Relaxed structures: Fm-3m Na2Te(110) on I-43d Bi4Ge3O12(110)

2 cells of Na2Te(110) on 1 of Bi4Ge3O12(110), with [1-12] along [1-1-1]; the film is strained by +2.5% and +2.5% in the plane and −1.5% along its normal. The learned potential PET-MAD placed the film on the substrate, for up to three pairs of terminations. DFT then relaxed up to 6 Å on each side of the interface, with the rest of the substrate held and the rest of the film rigid, and the same atoms of each slab alone.

The interface (20 Bi, 15 Ge, 32 Na, 60 O and 16 Te atoms), relaxed in r2SCAN+rVV10:
143
Lattice="9.0655 0 0 -3.0218 8.5471 0 0 0 50.4" pbc="T T F"
Bi 5.073 5.189 6.845
O -1.287 8.081 6.819
O 3.769 3.574 7.043
O -0.347 1.881 7.064
O 3.972 7.096 7.33
Bi 0.608 7.351 7.451
O 4.489 0.717 7.718
Ge -0.754 3.341 7.775
O 6.662 3.804 7.803
Ge 3.784 2.236 8.185
O 0.282 4.64 8.167
Bi 0.719 0.427 8.374
O 2.104 2.038 8.682
O 4.859 5.429 8.959
Ge 3.72 6.842 9.049
O 2.05 6.434 9.322
O -0.496 7.616 9.303
O 4.614 2.66 9.7
Bi 1.54 4.257 9.962
O -0.164 2.74 10.213
Bi 6.154 4.168 10.217
O 4.165 7.857 10.396
Ge -0.712 6.901 10.885
O 6.664 6.498 11.07
Bi 5.021 0.708 11.153
O 0.082 5.369 11.162
O 6.562 2.21 11.554
O 4.602 4.797 11.586
Ge -0.755 2.137 11.77
O -0.094 8.079 12.01
O -0.094 0.56 12.17
O 2.07 4.037 12.411
Bi 5.039 7.126 12.38
O 3.974 1.998 12.58
Ge 3.777 3.739 12.695
O 2.927 8.455 12.98
O -0.559 3.107 13.22
Bi 2.017 0.704 13.621
Bi 0.507 4.978 13.621
O -2.07 7.381 14.021
O 4.438 4.181 14.261
Ge 2.266 8.013 14.546
O 2.463 6.272 14.661
O 0.559 8.31 14.83
Bi 6.55 2.853 14.861
O -1.605 4.833 15.071
O 1.416 3.806 15.231
Ge -2.266 6.41 15.471
O 6.138 0.467 15.711
O 5.092 6.508 15.871
O 1.605 1.161 16.112
Bi 3.528 4.99 16.081
O 8.114 2.276 16.281
Ge 0.755 2.671 16.396
O 5.485 3.441 16.681
O -1.417 6.919 16.921
Bi 3.013 0 17.322
Bi 7.546 0 17.322
O 3.116 6.919 17.722
O 0.952 3.441 17.962
Ge 5.288 2.671 18.247
O 3.581 2.276 18.362
O 6.138 1.161 18.531
Bi -1.004 4.99 18.562
O 0.559 6.508 18.772
O 1.605 0.467 18.932
Ge 2.257 6.417 19.173
O 5.923 3.843 19.387
O 2.924 4.809 19.518
Bi 2.003 2.806 19.763
O 5.093 8.265 19.842
O -2.067 6.272 19.97
Ge -2.264 8.007 20.09
O -0.091 4.214 20.382
O 2.556 7.276 20.655
Bi 4.885 5.032 20.851
Bi 6.524 0.61 21.099
O 4.06 3.095 21.397
O -1.615 8.538 21.62
Ge -0.73 3.847 21.971
O -0.595 2.116 22.107
O 6.579 4.232 22.214
O 4.533 0.535 22.522
Bi 0.29 7.132 22.554
O 4.349 8.087 22.816
Ge 3.977 2.136 22.882
O -0.062 4.853 23.21
O 2.297 2.222 23.321
O 4.298 5.343 23.409
Bi 0.641 0.828 23.48
Ge 3.625 6.942 23.926
O 1.916 6.607 23.965
Na 1.997 4.278 24.053
O 5.049 2.71 24.209
O -0.869 7.652 24.231
Bi 6.075 4.543 24.268
Na 0.278 6.089 25.625
Na 6.255 1.635 25.939
Te 0.16 2.819 26.139
Te 4.322 7.289 26.329
Na -1.824 8.333 26.277
Na 2.223 2.041 28.481
Te 5.237 2.707 28.66
Na -0.886 3.814 28.734
Te -0.685 6.995 28.651
Na 2.19 8.132 28.729
Na 5.425 5.769 28.766
Na 6.847 1.654 31.162
Te 0.786 2.735 31.162
Na 3.791 3.819 31.163
Na 0.804 5.927 31.162
Te 3.808 7.008 31.162
Na -2.253 8.092 31.163
Na 2.315 1.654 33.676
Te 5.319 2.735 33.676
Na -0.742 3.819 33.678
Na 5.336 5.927 33.676
Te -0.725 7.008 33.676
Na 2.28 8.092 33.678
Na 6.847 1.654 36.191
Te 0.786 2.735 36.191
Na 3.791 3.819 36.192
Na 0.804 5.927 36.191
Te 3.808 7.008 36.191
Na -2.253 8.092 36.192
Na 2.315 1.654 38.706
Te 5.319 2.735 38.706
Na -0.742 3.819 38.707
Na 5.336 5.927 38.706
Te -0.725 7.008 38.706
Na 2.28 8.092 38.707
Na 6.838 1.659 41.194
Na 3.792 3.818 41.192
Na 0.795 5.933 41.194
Na -2.251 8.091 41.192
Te 0.783 2.738 41.266
Te 3.805 7.012 41.266
Na 2.483 1.541 43.572
Te 5.319 2.741 43.634
Na -0.911 3.945 43.579
Na 5.505 5.815 43.572
Te -0.724 7.015 43.634
Na 2.111 8.218 43.579

The strained slab of Fm-3m Na2Te(110) alone (32 Na and 16 Te atoms), relaxed in r2SCAN+rVV10:
48
Lattice="9.0655 0 0 -3.0218 8.5471 0 0 0 30.72" pbc="T T F"
Na 7.009 1.549 6.725
Te 0.781 2.747 6.662
Na 3.614 3.952 6.711
Na 0.961 5.819 6.733
Te 3.801 7.02 6.662
Na -2.435 8.226 6.724
Te 5.307 2.747 9.03
Te -0.738 7.02 9.033
Na 2.306 1.656 9.098
Na -0.75 3.829 9.096
Na 5.316 5.926 9.101
Na 2.268 8.108 9.097
Na 6.839 1.662 11.585
Te 0.777 2.743 11.585
Na 3.783 3.827 11.586
Na 0.795 5.936 11.585
Te 3.799 7.017 11.585
Na -2.261 8.101 11.586
Na 2.306 1.662 14.1
Te 5.31 2.743 14.1
Na -0.75 3.827 14.101
Na 5.328 5.936 14.1
Te -0.734 7.017 14.1
Na 2.272 8.101 14.101
Na 6.839 1.662 16.615
Te 0.777 2.743 16.614
Na 3.783 3.827 16.616
Na 0.795 5.936 16.615
Te 3.799 7.017 16.614
Na -2.261 8.101 16.616
Na 2.306 1.662 19.129
Te 5.31 2.743 19.129
Na -0.75 3.827 19.13
Na 5.328 5.936 19.129
Te -0.734 7.017 19.129
Na 2.272 8.101 19.13
Na 6.83 1.667 21.617
Na 3.784 3.826 21.616
Na 0.786 5.941 21.617
Na -2.26 8.099 21.616
Te 0.774 2.747 21.69
Te 3.796 7.02 21.69
Na 2.474 1.549 23.996
Na -0.92 3.953 24.002
Na 5.496 5.823 23.996
Na 2.102 8.226 24.002
Te 5.311 2.749 24.058
Te -0.733 7.023 24.058

The interface (20 Bi, 15 Ge, 32 Na, 60 O and 16 Te atoms), relaxed in r2SCAN+rVV10:
143
Lattice="9.0655 0 0 -3.0218 8.5471 0 0 0 51.2" pbc="T T F"
O -0.522 5.05 6.538
Bi 6.123 1.476 7.078
O 4.325 2.734 7.051
O -0.042 2.118 7.424
Ge -0.662 3.753 7.647
Bi 0.481 6.662 7.969
O 6.802 3.193 8.217
O 4.332 8.471 8.355
O 4.68 0.608 8.473
Ge 3.792 2.171 8.599
O 2.119 2.22 9.019
O 0.114 4.721 8.974
Bi 0.384 0.941 9.135
O 5.021 5.793 9.079
O 2.286 6.306 9.14
Ge 3.891 7.072 9.344
O -0.602 7.506 9.632
O 4.424 2.897 10.075
Bi 5.996 4.375 10.304
Bi 1.683 4.272 10.459
O 0.12 2.567 10.715
O 3.914 7.711 10.996
Ge -0.724 6.911 11.295
O 6.667 6.494 11.529
Bi 5.073 0.734 11.588
O 0.231 5.469 11.616
O 6.624 2.236 11.784
O 4.579 4.805 11.986
Ge -0.755 2.137 12.202
O -0.094 8.079 12.442
O -0.094 0.56 12.602
O 2.07 4.037 12.842
Bi 5.039 7.126 12.812
O 3.974 1.998 13.012
Ge 3.777 3.739 13.127
O 2.927 8.455 13.412
O -0.559 3.107 13.652
Bi 2.017 0.704 14.052
Bi 0.507 4.978 14.052
O -2.07 7.381 14.453
O 4.438 4.181 14.693
Ge 2.266 8.013 14.977
O 2.463 6.272 15.093
Bi 6.55 2.853 15.293
O 0.559 8.31 15.262
O -1.605 4.833 15.503
O 1.416 3.806 15.662
Ge -2.266 6.41 15.903
O 6.138 0.467 16.143
O 5.092 6.508 16.303
O 1.605 1.161 16.543
Bi 3.528 4.99 16.513
O 8.114 2.276 16.713
Ge 0.755 2.671 16.828
O 5.485 3.441 17.113
O -1.417 6.919 17.353
Bi 3.013 0 17.753
Bi 7.546 0 17.753
O 3.116 6.919 18.154
O 0.952 3.441 18.393
Ge 5.288 2.671 18.678
O 3.581 2.276 18.794
O 6.138 1.161 18.963
Bi -1.004 4.99 18.994
O 0.559 6.508 19.204
O 1.605 0.467 19.363
Ge 2.258 6.384 19.581
O 5.996 3.752 19.86
O 2.906 4.832 20.014
Bi 2.017 2.862 20.215
O 5.11 8.478 20.208
O -2.159 6.293 20.273
Ge -2.283 8.011 20.512
O -0.096 4.177 20.81
O 2.4 7.381 21.053
Bi 6.545 0.84 21.386
Bi 5.095 4.959 21.515
O 4.142 3.022 21.832
O -1.662 8.315 22.128
Ge -0.726 3.941 22.447
O 8.261 2.158 22.639
Bi 0.749 7.094 22.579
O 6.712 4.436 22.747
O 4.474 8.077 22.828
O 4.434 0.576 22.956
Ge 3.692 2.113 23.273
O 1.924 2.27 23.27
O 0.358 4.862 23.464
O 4.034 5.362 23.714
Bi 0.343 0.778 23.79
Ge 3.826 7.081 24.138
O 2.048 6.919 24.285
Bi 2.405 4.371 24.781
O 4.011 2.764 24.865
O 4.726 7.705 25.445
Na 3.585 2.239 27.04
Na 6.03 6.728 26.966
Na 6.598 0.103 27.089
Te 0.527 1.487 27.158
Na 0.339 4.427 27.518
Te 3.211 5.387 27.552
Na 1.855 0.267 29.642
Te 4.935 1.22 29.643
Na 7.882 2.332 29.676
Te -1.325 5.628 29.664
Na 4.899 4.353 29.818
Na 1.688 6.681 29.829
Na 6.36 0.196 32.228
Te 0.299 1.277 32.228
Na 3.304 2.361 32.229
Na 0.316 4.469 32.228
Te 3.32 5.55 32.228
Na 6.326 6.634 32.229
Na 1.827 0.196 34.743
Te 4.831 1.277 34.742
Na 7.836 2.361 34.744
Na 4.849 4.469 34.743
Te -1.212 5.55 34.742
Na 1.793 6.634 34.744
Na 6.36 0.196 37.257
Te 0.299 1.277 37.257
Na 3.304 2.361 37.258
Na 0.316 4.469 37.257
Te 3.32 5.55 37.257
Na 6.326 6.634 37.258
Na 1.827 0.196 39.772
Te 4.831 1.277 39.772
Na 7.836 2.361 39.773
Na 4.849 4.469 39.772
Te -1.212 5.55 39.772
Na 1.793 6.634 39.773
Na 6.351 0.201 42.26
Te 0.295 1.28 42.333
Na 3.305 2.36 42.258
Na 0.307 4.475 42.26
Te 3.317 5.554 42.333
Na 6.327 6.633 42.258
Na 1.996 0.083 44.638
Na 7.667 2.487 44.645
Na 5.017 4.356 44.638
Na 1.623 6.76 44.645
Te 4.832 1.283 44.701
Te -1.212 5.557 44.701
